Relaxed structures: P63/mmc SrAgP(10-10) on F-43m BP(110)

2 cells of SrAgP(10-10) on 5 of BP(110), with [1-210] along [001]; the film is strained by +3.0% and −3.0% in the plane and +0.0% along its normal. The learned potential PET-MAD placed the film on the substrate, for up to three pairs of terminations. DFT then relaxed up to 6 Å on each side of the interface, with the rest of the substrate held and the rest of the film rigid, and the same atoms of each slab alone.

The interface (24 Ag, 70 B, 94 P and 24 Sr atoms), relaxed in r2SCAN+rVV10:
212
Lattice="0 4.527 0 -16.0052 0 0 0 0 60.48" pbc="T T F"
P -12.804 1.087 7.09
P -9.603 1.087 7.09
P -6.402 1.087 7.09
P -3.201 1.087 7.09
P 0 1.087 7.09
B -14.404 2.029 7.56
B -11.203 2.029 7.56
B -8.002 2.029 7.56
B -4.801 2.029 7.56
B -1.599 2.029 7.56
B -12.804 0.004 8.808
B -9.603 0.004 8.808
B -6.402 0.004 8.808
B -3.201 0.004 8.808
B 0 0.004 8.808
P -14.405 3.427 8.831
P -11.204 3.427 8.831
P -8.002 3.427 8.831
P -4.801 3.427 8.831
P -1.6 3.427 8.831
P -12.803 1.128 10.428
P -9.602 1.128 10.428
P -6.401 1.128 10.428
P -3.2 1.128 10.428
P 0.001 1.128 10.428
B -14.404 2.262 10.441
B -11.203 2.262 10.441
B -8.002 2.262 10.441
B -4.801 2.262 10.441
B -1.599 2.262 10.441
B -12.804 0 12.035
B -9.603 0 12.035
B -6.402 0 12.035
B -3.201 0 12.035
B 0 0 12.035
P -14.405 3.395 12.035
P -11.204 3.395 12.035
P -8.003 3.395 12.035
P -4.802 3.395 12.035
P -1.601 3.395 12.035
P -12.804 1.132 13.635
P -9.603 1.132 13.635
P -6.402 1.132 13.635
P -3.201 1.132 13.635
P 0 1.132 13.635
B -14.405 2.264 13.635
B -11.204 2.264 13.635
B -8.003 2.264 13.635
B -4.802 2.264 13.635
B -1.601 2.264 13.635
B -12.804 0 15.236
B -9.603 0 15.236
B -6.402 0 15.236
B -3.201 0 15.236
B 0 0 15.236
P -14.405 3.395 15.236
P -11.204 3.395 15.236
P -8.003 3.395 15.236
P -4.802 3.395 15.236
P -1.601 3.395 15.236
P -12.804 1.132 16.836
P -9.603 1.132 16.836
P -6.402 1.132 16.836
P -3.201 1.132 16.836
P 0 1.132 16.836
B -14.405 2.264 16.836
B -11.204 2.264 16.836
B -8.003 2.264 16.836
B -4.802 2.264 16.836
B -1.601 2.264 16.836
B -12.804 0 18.437
B -9.603 0 18.437
B -6.402 0 18.437
B -3.201 0 18.437
B 0 0 18.437
P -14.405 3.395 18.437
P -11.204 3.395 18.437
P -8.003 3.395 18.437
P -4.802 3.395 18.437
P -1.601 3.395 18.437
P -12.804 1.132 20.037
P -9.603 1.132 20.037
P -6.402 1.132 20.037
P -3.201 1.132 20.037
P 0 1.132 20.037
B -14.405 2.264 20.037
B -11.204 2.264 20.037
B -8.003 2.264 20.037
B -4.802 2.264 20.037
B -1.601 2.264 20.037
B -12.804 0 21.638
B -9.603 0 21.638
B -6.402 0 21.638
B -3.201 0 21.638
B 0 0 21.638
P -14.405 3.395 21.638
P -11.204 3.395 21.638
P -8.003 3.395 21.638
P -4.802 3.395 21.638
P -1.601 3.395 21.638
P -15.998 1.135 23.244
P -9.611 1.135 23.242
P -6.401 1.135 23.237
P -3.202 1.134 23.239
B -8.006 2.263 23.225
B -4.801 2.262 23.244
B -1.597 2.264 23.228
P -12.805 1.139 23.253
B -14.401 2.274 23.255
B -11.209 2.274 23.255
B -15.996 0.004 24.846
B -9.613 0.004 24.843
P -8.005 3.396 24.816
P -1.598 3.397 24.823
B -6.397 4.513 24.827
B -3.206 4.514 24.83
B -12.803 0.019 24.866
P -14.397 3.405 24.878
P -11.21 3.404 24.88
P -4.801 3.381 24.863
P -9.609 1.154 26.449
B -8.005 2.246 26.371
B -1.598 2.25 26.383
P -6.408 1.13 26.45
P -3.195 1.13 26.457
P -15.998 1.156 26.453
P -12.804 1.174 26.51
B -4.802 2.246 26.485
B -14.409 2.299 26.506
B -11.198 2.298 26.51
B -12.802 4.282 27.805
B -6.388 4.261 27.756
B -3.217 4.255 27.759
P -8.03 3.335 28.005
P -1.57 3.341 28.023
B -9.566 4.491 27.955
B -0.033 4.501 27.969
P -14.439 3.383 28.249
P -4.804 3.32 28.26
P -11.166 3.386 28.259
Ag -8.666 1.61 29.551
Ag -0.796 1.632 29.55
P -8.727 4.267 30.993
P -0.68 4.278 30.987
Sr -14.641 2.232 31.934
Sr -10.76 2.222 31.977
Sr -6.671 2.249 32.071
Sr -2.734 2.261 32.091
P -4.707 0.006 33.284
P -12.707 4.523 33.258
Ag -8.75 0.038 33.427
Ag -0.64 0.047 33.424
Ag -12.714 2.274 34.566
P -8.69 2.284 34.59
Ag -4.707 2.278 34.601
P -0.708 2.292 34.584
Sr -14.705 0.012 35.857
Sr -10.705 0.015 35.856
Sr -6.702 0.012 35.857
Sr -2.702 0.015 35.856
P -12.704 2.277 37.141
Ag -8.703 2.277 37.12
P -4.701 2.277 37.141
Ag -0.701 2.277 37.12
Ag -12.705 0.014 38.399
P -8.705 0.014 38.379
Ag -4.702 0.014 38.399
P -0.703 0.014 38.379
Sr -14.705 2.276 39.663
Sr -10.705 2.278 39.662
Sr -6.702 2.276 39.663
Sr -2.702 2.278 39.662
P -12.704 0.013 40.947
Ag -8.703 0.013 40.926
P -4.701 0.013 40.947
Ag -0.701 0.013 40.926
Ag -12.705 2.277 42.205
P -8.705 2.277 42.185
Ag -4.702 2.277 42.205
P -0.703 2.277 42.185
Sr -14.705 0.012 43.469
Sr -10.705 0.015 43.468
Sr -6.702 0.012 43.469
Sr -2.702 0.015 43.468
Ag -8.703 2.277 44.733
Ag -0.701 2.277 44.733
P -12.704 2.277 44.753
P -4.701 2.277 44.753
Ag -12.705 0.014 46.011
P -8.705 0.014 45.991
Ag -4.702 0.014 46.011
P -0.703 0.014 45.991
Sr -14.705 2.276 47.275
Sr -10.705 2.278 47.274
Sr -6.702 2.276 47.275
Sr -2.702 2.278 47.274
Ag -8.7 0.014 48.518
Ag -0.697 0.014 48.518
P -12.705 0.016 48.556
P -4.702 0.016 48.556
Ag -12.711 2.278 49.823
Ag -4.708 2.278 49.823
P -8.701 2.279 49.856
P -0.698 2.279 49.856
Sr -14.713 0.012 50.995
Sr -10.695 0.019 50.99
Sr -6.71 0.012 50.995
Sr -2.693 0.019 50.99
P -12.698 2.286 52.37
P -4.695 2.286 52.37
Ag -12.703 0.023 53.31
Ag -4.7 0.023 53.31

The strained slab of P63/mmc SrAgP(10-10) alone (24 Ag, 24 P and 24 Sr atoms), relaxed in r2SCAN+rVV10:
72
Lattice="0 4.527 0 -16.0052 0 0 0 0 38.4" pbc="T T F"
Ag -8.694 2.362 7.475
Ag -0.692 2.362 7.475
P -8.694 0.098 8.389
P -0.691 0.098 8.389
Sr -14.679 2.356 9.774
Sr -10.712 2.356 9.774
Sr -6.677 2.356 9.774
Sr -2.709 2.356 9.774
P -12.696 0.092 10.927
Ag -8.694 0.093 10.934
P -4.693 0.092 10.927
Ag -0.692 0.093 10.934
P -8.694 2.356 12.205
P -0.692 2.356 12.205
Ag -12.695 2.355 12.251
Ag -4.692 2.355 12.251
Sr -14.696 0.09 13.491
Sr -10.696 0.093 13.491
Sr -6.693 0.09 13.491
Sr -2.693 0.093 13.491
P -12.695 2.355 14.775
Ag -8.694 2.355 14.755
P -4.692 2.355 14.775
Ag -0.692 2.355 14.755
Ag -12.696 0.092 16.033
P -8.696 0.092 16.013
Ag -4.693 0.092 16.033
P -0.694 0.092 16.013
Sr -14.696 2.354 17.297
Sr -10.696 2.356 17.297
Sr -6.693 2.354 17.297
Sr -2.693 2.356 17.297
P -12.695 0.092 18.581
Ag -8.694 0.092 18.561
P -4.692 0.092 18.581
Ag -0.692 0.092 18.561
Ag -12.696 2.356 19.839
P -8.696 2.356 19.819
Ag -4.693 2.356 19.839
P -0.694 2.356 19.819
Sr -14.696 0.09 21.103
Sr -10.696 0.093 21.102
Sr -6.693 0.09 21.103
Sr -2.693 0.093 21.102
P -12.695 2.355 22.387
Ag -8.694 2.355 22.367
P -4.692 2.355 22.387
Ag -0.692 2.355 22.367
Ag -12.696 0.092 23.645
P -8.696 0.092 23.625
Ag -4.693 0.092 23.645
P -0.694 0.092 23.625
Sr -14.696 2.354 24.909
Sr -10.696 2.356 24.909
Sr -6.693 2.354 24.909
Sr -2.693 2.356 24.909
P -12.696 0.094 26.191
Ag -8.691 0.093 26.153
P -4.694 0.094 26.191
Ag -0.688 0.093 26.153
Ag -12.702 2.356 27.458
P -8.692 2.358 27.49
Ag -4.699 2.356 27.458
P -0.69 2.358 27.49
Sr -14.704 0.09 28.629
Sr -10.686 0.097 28.624
Sr -6.701 0.09 28.629
Sr -2.684 0.097 28.624
P -12.689 2.364 30.004
P -4.686 2.364 30.004
Ag -12.694 0.102 30.944
Ag -4.691 0.102 30.944
